Relaxed structures: amorphous SiO2/HfO2 with an oxide layer of 50% Ga and 50% Pr

Each slab has the added oxide between SiO2 below and HfO2 above. Learned potentials melted, quenched and relaxed it. DFT then relaxed only its middle, for up to 12 steps.

A slab (Ga4Hf24O108Pr4Si24), relaxed in r2SCAN:
164
Lattice="10.5 0 0 0 10.5 0 0 0 29" pbc="T T F"
O 7.371 4.934 5.187
O 4.651 5.591 5.159
O 1.428 1.684 5.434
O 9.384 2.866 5.429
O 2.756 3.813 5.395
O 6.246 7.569 5.373
O 9.777 0.232 5.698
Si 6.162 5.963 5.676
O 4.251 1.66 5.861
Si 10.389 1.69 6.002
O 6.855 2.518 6.038
Si 8.045 3.649 6.015
Si 3.29 5.213 5.978
O 2.093 6.323 5.99
O 6.211 10.37 6
Si 2.782 2.344 6.083
O 8.3 8.687 6.147
O 0.492 8.458 6.337
Si 6.706 8.83 6.319
Si 5.757 1.38 6.474
Si 9.676 9.382 6.582
Si 1.117 7.121 7.028
O 6.214 5.723 7.281
O 8.59 4.231 7.455
O 3.717 4.89 7.508
O 10.267 6.33 7.514
O 10.495 1.789 7.634
O 2.528 2.356 7.702
O 6.161 8.542 7.816
O 5.701 1.542 8.087
O 9.468 9.701 8.153
O 0.676 4.146 8.319
Si 9.78 4.975 8.28
Si 5.046 5.304 8.313
O 2.06 7.514 8.3
Si 1.121 2.605 8.476
O 4.74 6.682 9.087
Si 5.237 8.237 9.117
O 5.592 4.054 9.151
O 3.83 9.081 9.275
Si 5.465 2.449 9.419
Si 2.416 8.34 9.595
Si 9.972 9.406 9.69
O 9.29 5.354 9.753
O 1.135 9.293 9.936
O 3.998 2.245 10.05
O 1.407 2.39 10.047
O 9.404 7.972 10.201
O 6.566 1.966 10.477
O 5.997 8.415 10.535
O 9.541 0.12 10.654
Si 2.749 2.886 10.842
O 2.914 4.538 10.864
Si 9.043 6.5 10.87
O 2.547 7.3 10.869
O 7.47 6.392 11.238
Si 3.307 5.947 11.587
O 4.895 6.216 11.645
Si 6.162 7.234 11.654
Si 6.624 1.83 12.099
Si 9.254 0.409 12.248
O 9.922 6.322 12.192
O 2.693 2.234 12.315
O 7.652 0.62 12.45
O 5.174 1.345 12.671
O 7.072 3.233 12.716
O 10.007 1.711 12.832
Pr 0.923 7.821 12.827
O 2.68 6.112 13.046
O 9.654 9.571 13.085
O 6.351 7.821 13.15
Si 3.95 2.151 13.375
O 4.35 3.663 13.71
Ga 7.188 6.785 14.345
Ga 10.172 2.534 14.441
Ga 6.966 3.634 14.471
O 3.506 1.325 14.71
O 1.133 9.031 14.817
O 8.809 3.73 14.935
O 6.277 5.346 14.912
Pr 3.544 5.167 15.086
O 8.729 7.266 15.081
O 1.088 3.513 15.178
O 1.414 6.504 15.266
O 6.306 2.25 15.449
Pr 9.289 9.71 15.418
O 0.149 1.129 15.657
Pr 9.967 5.454 15.961
Si 1.522 7.974 15.959
Hf 2.08 1.83 16.152
Hf 5.427 0.84 16.384
O 6.884 9.888 16.43
O 3.295 3.402 16.588
O 2.998 8.117 16.576
O 0.223 8.086 16.995
O 3.483 0.489 17.106
O 5.844 1.699 18.124
O 9.034 5.071 18.146
O 1.5 2.286 18.19
O 5.197 4.376 18.255
O 1.509 4.925 18.275
Hf 3.337 9.162 18.292
Ga 7.143 9.325 18.291
O 8.838 10.303 18.255
O 8.693 2.546 18.463
O 5.3 9.578 18.539
O 1.461 10.004 18.498
Hf 3.379 3.73 18.61
Hf 6.884 3.526 18.823
Hf 10.445 3.546 18.828
O 8.176 7.843 18.806
Hf 10.226 8.916 18.827
O 2.826 7.547 19.276
O 3.562 2.095 19.774
Hf 5.251 0.788 19.904
Hf 1.735 0.982 19.898
Hf 1.732 6.133 19.948
Hf 8.723 6.176 19.855
O 10.487 7.315 19.946
Hf 8.663 1.082 19.954
O 0.005 2.141 20.246
O 6.856 2.204 20.314
O 3.183 4.789 20.342
O 7.213 4.901 20.255
O 3.421 10.169 20.29
O 7.063 10.166 20.257
O 10.378 4.832 20.386
O 10.353 10.162 20.42
O 1.692 0.811 22.033
O 5.187 0.809 22.027
O 8.696 0.812 22.026
O 1.693 6.059 22.03
O 5.19 6.06 22.03
O 8.693 6.063 22.027
O 1.691 3.537 22.223
O 5.188 3.538 22.219
O 8.69 3.54 22.22
O 1.693 8.786 22.221
O 5.189 8.788 22.226
O 8.692 8.792 22.221
Hf 3.439 4.658 22.515
Hf 6.939 4.657 22.513
Hf 10.44 4.657 22.513
Hf 3.44 9.906 22.519
Hf 6.94 9.905 22.512
Hf 10.444 9.908 22.514
Hf 1.69 2.073 23.615
Hf 5.188 2.072 23.608
Hf 8.69 2.071 23.608
Hf 1.691 7.322 23.613
Hf 5.19 7.321 23.614
Hf 8.691 7.324 23.61
O 3.441 0.783 23.988
O 6.941 0.782 23.978
O 10.441 0.782 23.985
O 3.44 3.224 24.041
O 6.937 3.222 24.035
O 10.438 3.223 24.039
O 3.44 6.032 23.985
O 6.942 6.033 23.982
O 10.441 6.034 23.981
O 3.439 8.473 24.045
O 6.941 8.473 24.038
O 10.441 8.475 24.039

A slab (Ga4Hf24O108Pr4Si24), relaxed in r2SCAN:
164
Lattice="10.5 0 0 0 10.5 0 0 0 29" pbc="T T F"
O 0.847 8.879 5.217
O 0.932 1.259 5.433
O 0.265 6.257 5.544
O 2.784 7.264 5.559
Si 1.23 7.497 5.987
O 1.045 3.868 6.138
Si 0.783 10.255 6.068
O 8.918 4.305 6.206
O 5.348 8.243 6.169
O 4.71 5.647 6.297
Si 4.135 7.156 6.416
Si 10.377 4.962 6.451
Si 1.398 2.364 6.562
O 9.794 10.191 6.665
O 8.168 1.87 6.788
O 2.973 2.084 6.863
O 4.761 0.127 6.954
O 6.418 3.913 6.984
O 2.071 10.156 7.087
Si 7.937 3.423 7.161
Si 5.804 9.42 7.238
O 7.31 9.97 7.169
Si 8.584 0.428 7.412
Si 3.33 0.616 7.493
Si 5.347 4.935 7.613
O 1.03 7.616 7.617
O 0.608 2.029 7.943
O 10.328 5.417 8.013
O 3.703 7.353 7.975
O 4.253 4.157 8.522
O 5.888 6.121 8.635
O 8.192 3.64 8.735
O 5.713 8.797 8.741
Si 0.256 6.779 8.782
O 9.165 0.664 8.933
Si 4.938 7.411 9.032
O 3.46 0.611 9.1
O 9.608 7.838 9.239
Si 10.453 1.567 9.365
Si 3.649 3.858 10.015
O 2.079 4.32 10.071
O 1.144 0.903 10.223
Si 8.208 3.029 10.247
O 1.094 6.555 10.168
O 7.089 1.924 10.442
O 9.809 2.648 10.363
O 7.57 9.1 10.443
Si 2.723 0.983 10.473
O 4.436 7.52 10.537
Si 8.812 8.164 10.628
O 3.497 2.393 10.68
Pr 5.984 0.034 10.923
O 4.598 4.587 11.105
O 8.381 6.66 11.073
Si 1.437 5.328 11.18
O 8.062 4.151 11.418
O 3.281 10.468 11.543
O 9.702 8.774 11.871
O 0.014 5.149 12.03
Si 8.847 5.437 11.955
Si 4.233 7.735 12.142
O 2.502 5.207 12.44
O 2.655 7.787 12.465
Si 4.155 4.979 12.628
O 10.317 0.703 12.747
O 5.018 8.999 12.711
O 4.923 6.418 12.865
Si 9.436 9.878 13.025
O 7.824 10.282 13.113
O 5.458 0.901 13.179
Ga 3.804 10.471 13.318
O 8.589 5.716 13.519
O 2.846 1.46 13.942
O 4.61 4.126 13.895
Si 6.72 0.508 14.085
O 0.842 3.365 14.052
Hf 0.881 1.436 14.225
Ga 2.193 7.621 14.21
Hf 10.415 5.058 14.55
O 9.924 9.384 14.49
O 2.812 9.382 14.622
O 7.271 1.859 14.743
O 0.48 7.033 14.761
Pr 6.659 5.72 15.06
O 3.063 6.317 15.112
O 6.251 10.016 15.319
O 8.805 4.328 15.498
Pr 3.064 3.481 15.606
O 9.92 1.302 15.683
O 7.874 7.874 15.75
Hf 8.478 2.539 16.115
O 5.384 7.555 16.125
Hf 9.917 8.254 16.143
O 1.012 4.722 16.23
Si 6.545 8.686 16.242
O 1.823 1.298 16.26
Ga 2.7 10.147 16.281
O 4.686 4.938 16.721
Ga 3.847 6.624 16.701
O 1.169 9.284 17.015
O 7.176 5.365 17.37
O 9.845 6.563 17.431
O 4.43 2.304 17.523
O 9.304 9.775 17.456
O 4.012 9.86 17.478
Hf 0.248 0.796 17.642
O 6.97 2.252 17.561
O 6.693 9.325 17.715
O 9.595 2.491 17.867
Hf 5.583 0.549 18.049
Hf 5.831 3.979 18.098
Hf 1.041 5.38 18.087
O 2.583 6.822 18.071
O 2.144 3.753 18.355
O 1.89 0.815 18.921
Hf 8.471 5.847 18.953
Hf 3.215 2.377 19.233
Hf 8.446 9.292 19.243
Pr 2.031 8.93 19.289
O 7.227 0.522 19.44
Hf 8.304 2.197 19.36
O 7.591 7.535 19.405
O 7.454 4.06 19.477
O 10.183 4.742 19.482
O 9.837 0.674 19.649
O 4.644 0.849 19.718
O 4.673 3.996 19.66
O 10.301 8.095 19.683
O 3.534 2.507 21.313
O 8.781 2.505 21.309
O 3.529 5.999 21.315
O 8.778 5.999 21.317
O 3.532 9.498 21.316
O 8.781 9.496 21.315
O 0.807 2.501 21.51
O 6.058 2.5 21.505
O 0.804 6 21.518
O 6.056 5.999 21.512
O 0.807 9.498 21.513
O 6.057 9.499 21.51
Hf 10.195 0.75 21.796
Hf 4.945 0.75 21.799
Hf 4.941 4.249 21.798
Hf 10.192 4.25 21.802
Hf 4.942 7.747 21.799
Hf 10.192 7.749 21.805
Hf 2.279 2.5 22.897
Hf 7.529 2.5 22.893
Hf 2.278 5.998 22.902
Hf 7.527 5.998 22.9
Hf 2.278 9.498 22.9
Hf 7.527 9.498 22.898
O 1.132 0.75 23.323
O 3.572 0.752 23.268
O 6.382 0.751 23.323
O 8.821 0.752 23.264
O 1.129 4.248 23.329
O 3.57 4.249 23.271
O 6.379 4.248 23.323
O 8.82 4.248 23.273
O 3.569 7.749 23.27
O 6.379 7.75 23.326
O 8.819 7.749 23.275
O 1.129 7.752 23.333
